Relaxed crystal structures

LaCoPH (P4/nmm), relaxed in r2SCAN:
{"group": "P4/nmm", "origin": 2, "cell": {"a": 3.87, "c": 8.142}, "sites": [["La", "2c", 0.25, 0.25, 0.3146], ["Co", "2a", 0.75, 0.25, 0], ["P", "2c", 0.25, 0.25, 0.863], ["H", "2b", 0.75, 0.25, 0.5]]}

LaCo4 (I4/mmm), relaxed in r2SCAN:
{"group": "I4/mmm", "cell": {"a": 4.045, "c": 9.759}, "sites": [["La", "2a", 0, 0, 0], ["Co", "4d", 0, 0.5, 0.25], ["Co", "4e", 0, 0, 0.3708]]}

LaCo3H (R3m), relaxed in r2SCAN:
{"group": "R3m", "cell": {"a": 4.081, "c": 15.615}, "sites": [["La", "3a", 0, 0, 0], ["Co", "3a", 0, 0, 0.5004], ["Co", "3a", 0, 0, 0.1802], ["Co", "3a", 0, 0, 0.7967], ["H", "3a", 0, 0, 0.6914]]}

LaCo3 (R-3m), relaxed in PBE:
{"group": "R-3m", "cell": {"a": 4.088, "c": 14.777}, "sites": [["La", "3a", 0, 0, 0], ["Co", "3b", 0, 0, 0.5], ["Co", "6c", 0, 0, 0.1858]]}
